Relaxed structures: Pnma SrCaGe(001) on I4/mmm Dy2O2Te(102)

3 cells of SrCaGe(001) on 2 of Dy2O2Te(102), with [100] along [010]; the film is strained by −1.0% and −3.6% in the plane and +1.7% along its normal. The learned potential PET-MAD placed the film on the substrate, for up to three pairs of terminations. DFT then relaxed up to 6 Å on each side of the interface, with the rest of the substrate held and the rest of the film rigid, and the same atoms of each slab alone.

The interface (30 Ca, 56 Dy, 30 Ge, 56 O, 30 Sr and 28 Te atoms), relaxed in r2SCAN+rVV10:
230
Lattice="7.797 0 0 0 14.6213 0 0 0 60.48" pbc="T T F"
Dy 0 8.562 7.109
Dy 3.898 8.562 7.109
O 1.948 9.496 7.353
O 5.846 9.496 7.353
O 1.95 2.399 7.548
O 5.849 2.399 7.548
Te 1.944 6.035 7.462
Te 5.843 6.035 7.462
Dy 0 3.316 8.093
Dy 3.899 3.316 8.093
Dy 1.95 0.509 8.737
Dy 5.848 0.509 8.737
Te 3.891 12.494 9.116
Te 7.79 12.494 9.116
O 0 1.449 9.223
O 3.898 1.449 9.223
O 0 8.789 9.195
O 3.898 8.789 9.195
Dy 1.948 9.761 9.632
Dy 5.847 9.761 9.632
Dy -0.001 6.817 10.269
Dy 3.898 6.817 10.269
Te 1.949 4.119 10.8
Te 5.847 4.119 10.8
O 1.949 7.792 10.807
O 5.848 7.792 10.807
O 1.949 0.5 10.902
O 5.848 0.5 10.902
Dy 3.897 1.395 11.482
Dy 7.796 1.395 11.482
Dy 1.949 13.104 11.883
Dy 5.847 13.104 11.883
O 0 6.739 12.474
O 3.899 6.739 12.474
Te 0 10.395 12.474
Te 3.899 10.395 12.474
O 0 14.05 12.474
O 3.899 14.05 12.474
Dy 1.949 7.657 13.053
Dy 5.848 7.657 13.053
Dy 0 4.782 13.545
Dy 3.899 4.782 13.545
Te 1.949 2.045 14.123
Te 5.848 2.045 14.123
O 1.949 5.7 14.123
O 5.848 5.7 14.123
O 1.949 13.011 14.123
O 5.848 13.011 14.123
Dy 0 13.929 14.702
Dy 3.899 13.929 14.702
Dy 1.949 11.053 15.194
Dy 5.848 11.053 15.194
O 0 4.66 15.772
O 3.899 4.66 15.772
Te 0 8.316 15.772
Te 3.899 8.316 15.772
O 0 11.971 15.772
O 3.899 11.971 15.772
Dy 1.949 5.579 16.351
Dy 5.848 5.579 16.351
Dy 0 2.703 16.843
Dy 3.899 2.703 16.843
O 1.949 3.621 17.421
O 5.848 3.621 17.421
O 1.949 10.932 17.421
O 5.848 10.932 17.421
Te 1.949 14.587 17.421
Te 5.848 14.587 17.421
Dy 0 11.85 18
Dy 3.899 11.85 18
Dy 1.949 8.974 18.492
Dy 5.848 8.974 18.492
O 0 2.582 19.07
O 3.899 2.582 19.07
Te 0 6.237 19.07
Te 3.899 6.237 19.07
O 0 9.892 19.07
O 3.899 9.892 19.07
Dy 1.949 3.5 19.649
Dy 5.848 3.5 19.649
Dy 0 0.624 20.14
Dy 3.899 0.624 20.14
O 1.949 1.542 20.719
O 5.848 1.542 20.719
O 1.949 8.853 20.719
O 5.848 8.853 20.719
Te 1.949 12.508 20.719
Te 5.848 12.508 20.719
Dy 0 9.771 21.298
Dy 3.899 9.771 21.298
Dy 1.949 6.895 21.789
Dy 5.848 6.895 21.789
O 0 0.502 22.368
O 3.899 0.502 22.368
Te 0 4.158 22.368
Te 3.899 4.158 22.368
O 0 7.813 22.368
O 3.899 7.813 22.368
Dy 1.949 1.421 22.947
Dy 5.848 1.421 22.947
Dy 0 13.166 23.438
Dy 3.899 13.166 23.438
O 1.949 6.774 24.017
O 5.848 6.774 24.017
Te 1.949 10.429 24.017
Te 5.848 10.429 24.017
O 1.949 14.084 24.017
O 5.848 14.084 24.017
Dy 3.933 7.694 24.555
Dy 7.751 7.681 24.567
Dy 1.913 4.802 25.065
Dy 5.817 4.804 25.223
Te 3.779 2.18 25.548
O 3.925 13.102 25.637
O 3.863 5.774 25.693
O 7.767 5.764 25.728
O 0.03 13.114 25.696
Te 7.737 2.076 25.799
Dy 1.992 14.043 26.207
Dy 5.864 14.109 26.187
Dy 4.037 11.17 26.727
Dy 7.771 11.193 26.832
O 2.014 12.007 27.225
O 1.903 4.685 27.285
Te 5.772 8.396 27.28
O 5.895 12.175 27.252
O 5.78 4.683 27.537
Dy 3.827 5.651 27.897
Dy 7.766 5.529 27.976
Dy 1.919 2.791 28.375
Te 4.109 0.227 28.686
O 4.015 11.164 28.93
O 0.049 11.358 29.059
Dy 5.733 2.966 29.237
O 0.095 3.673 29.204
O 3.669 3.873 29.203
Te 1.789 7.658 29.23
Dy 2.069 12.078 29.347
Te 0.39 0.103 29.541
Dy 5.906 12.359 29.481
Sr 4.359 9.222 30.425
Sr 3.245 4.877 31.487
Sr 3.161 0.065 31.74
Ca 0.27 2.377 32.202
Ge 5.152 2.407 32.165
Ca 0.383 7.447 32.234
Ge 5.031 12.09 32.203
Ge 5.259 7.104 32.331
Ca 0.262 12.032 32.532
Ca 6.011 4.771 33.805
Ca 5.769 9.63 33.801
Ca 5.938 14.558 33.787
Ge 1.181 4.792 34.002
Ge 1.085 14.55 34.125
Ge 0.981 9.695 34.206
Sr 3.241 7.226 34.742
Sr 3.274 2.428 34.792
Sr 3.21 12.044 34.777
Sr 7.178 7.235 36.01
Sr 7.205 2.342 36.061
Sr 7.163 12.094 36.113
Ge 4.997 4.799 36.751
Ge 4.997 9.673 36.751
Ge 4.997 14.547 36.751
Ca 1.971 4.784 37.061
Ca 1.971 9.658 37.061
Ca 1.971 14.531 37.061
Ca 4.318 2.366 38.423
Ca 4.318 7.24 38.423
Ca 4.318 12.113 38.423
Ge 1.291 2.349 38.734
Ge 1.291 7.223 38.734
Ge 1.291 12.097 38.734
Sr 6.894 4.802 39.41
Sr 6.894 9.675 39.41
Sr 6.894 14.549 39.41
Sr 2.998 4.807 40.708
Sr 2.998 9.681 40.708
Sr 2.998 14.555 40.708
Ge 5.193 2.354 41.384
Ge 5.193 7.228 41.384
Ge 5.193 12.101 41.384
Ca 0.422 2.365 41.696
Ca 0.422 7.239 41.696
Ca 0.422 12.113 41.696
Ca 5.868 4.784 43.06
Ca 5.868 9.658 43.06
Ca 5.868 14.532 43.06
Ge 1.099 4.8 43.369
Ge 1.099 9.674 43.369
Ge 1.099 14.547 43.369
Sr 3.292 2.349 44.048
Sr 3.292 7.222 44.048
Sr 3.292 12.096 44.048
Sr 7.191 2.347 45.342
Sr 7.191 7.221 45.342
Sr 7.191 12.095 45.342
Ge 4.997 4.799 46.021
Ge 4.997 9.673 46.021
Ge 4.997 14.547 46.021
Ca 1.971 4.784 46.331
Ca 1.971 9.658 46.331
Ca 1.971 14.531 46.331
Ca 4.318 2.366 47.693
Ca 4.318 7.24 47.693
Ca 4.318 12.113 47.693
Ge 1.291 2.349 48.004
Ge 1.291 7.223 48.004
Ge 1.291 12.097 48.004
Sr 6.928 4.795 48.711
Sr 6.928 9.668 48.711
Sr 6.928 14.542 48.711
Sr 3.054 4.801 49.973
Sr 3.054 9.675 49.973
Sr 3.054 14.548 49.973
Ge 5.148 2.362 50.754
Ge 5.148 7.235 50.754
Ge 5.148 12.109 50.754
Ca 0.376 2.361 50.945
Ca 0.376 7.235 50.945
Ca 0.376 12.108 50.945
Ge 1.186 4.797 52.448
Ca 6.059 4.802 52.418
Ge 1.186 9.671 52.448
Ca 6.059 9.675 52.418
Ge 1.186 14.545 52.448
Ca 6.059 14.549 52.418
Sr 2.883 2.358 53.318
Sr 2.883 7.232 53.318
Sr 2.883 12.105 53.318

The strained slab of Pnma SrCaGe(001) alone (30 Ca, 30 Ge and 30 Sr atoms), relaxed in r2SCAN+rVV10:
90
Lattice="7.797 0 0 0 14.6213 0 0 0 35.84" pbc="T T F"
Sr 3.445 4.786 6.99
Sr 3.443 9.66 6.992
Sr 3.445 14.534 6.99
Ca 0.268 2.35 7.901
Ge 5.123 2.35 7.854
Ca 0.268 7.222 7.901
Ge 5.123 7.224 7.855
Ca 0.268 12.098 7.9
Ge 5.123 12.097 7.855
Ca 5.934 4.787 9.371
Ca 5.935 9.661 9.371
Ca 5.934 14.534 9.371
Ge 1.158 4.786 9.537
Ge 1.159 9.66 9.536
Ge 1.158 14.534 9.536
Sr 3.254 2.347 10.328
Sr 3.254 7.221 10.329
Sr 3.254 12.095 10.328
Sr 7.179 2.35 11.607
Sr 7.178 7.224 11.607
Sr 7.178 12.098 11.607
Ge 5.013 4.795 12.296
Ge 5.013 9.669 12.296
Ge 5.013 14.543 12.296
Ca 1.987 4.78 12.606
Ca 1.987 9.654 12.606
Ca 1.987 14.527 12.606
Ca 4.334 2.362 13.968
Ca 4.334 7.236 13.968
Ca 4.334 12.109 13.968
Ge 1.307 2.345 14.279
Ge 1.307 7.219 14.279
Ge 1.307 12.093 14.279
Sr 6.91 4.798 14.955
Sr 6.91 9.671 14.955
Sr 6.91 14.545 14.955
Sr 3.014 4.803 16.253
Sr 3.014 9.677 16.253
Sr 3.014 14.551 16.253
Ge 5.209 2.35 16.928
Ge 5.209 7.224 16.928
Ge 5.209 12.097 16.928
Ca 0.438 2.361 17.241
Ca 0.438 7.235 17.241
Ca 0.438 12.108 17.241
Ca 5.884 4.78 18.605
Ca 5.884 9.654 18.605
Ca 5.884 14.528 18.605
Ge 1.115 4.796 18.914
Ge 1.115 9.669 18.914
Ge 1.115 14.543 18.914
Sr 3.308 2.344 19.593
Sr 3.308 7.218 19.593
Sr 3.308 12.092 19.593
Sr 7.207 2.343 20.887
Sr 7.207 7.217 20.887
Sr 7.207 12.091 20.887
Ge 5.013 4.795 21.566
Ge 5.013 9.669 21.566
Ge 5.013 14.543 21.566
Ca 1.987 4.78 21.875
Ca 1.987 9.654 21.875
Ca 1.987 14.527 21.875
Ca 4.334 2.362 23.238
Ca 4.334 7.236 23.238
Ca 4.334 12.109 23.238
Ge 1.307 2.345 23.548
Ge 1.307 7.219 23.548
Ge 1.307 12.093 23.548
Sr 6.944 4.79 24.256
Sr 6.944 9.664 24.256
Sr 6.944 14.538 24.256
Sr 3.071 4.797 25.518
Sr 3.071 9.671 25.518
Sr 3.071 14.544 25.518
Ge 5.164 2.358 26.299
Ge 5.164 7.231 26.299
Ge 5.164 12.105 26.299
Ca 0.392 2.357 26.489
Ca 0.392 7.231 26.489
Ca 0.392 12.104 26.489
Ge 1.202 4.793 27.993
Ca 6.075 4.798 27.962
Ge 1.202 9.667 27.993
Ca 6.075 9.671 27.962
Ge 1.202 14.541 27.993
Ca 6.075 14.545 27.962
Sr 2.899 2.354 28.863
Sr 2.899 7.228 28.863
Sr 2.899 12.101 28.863
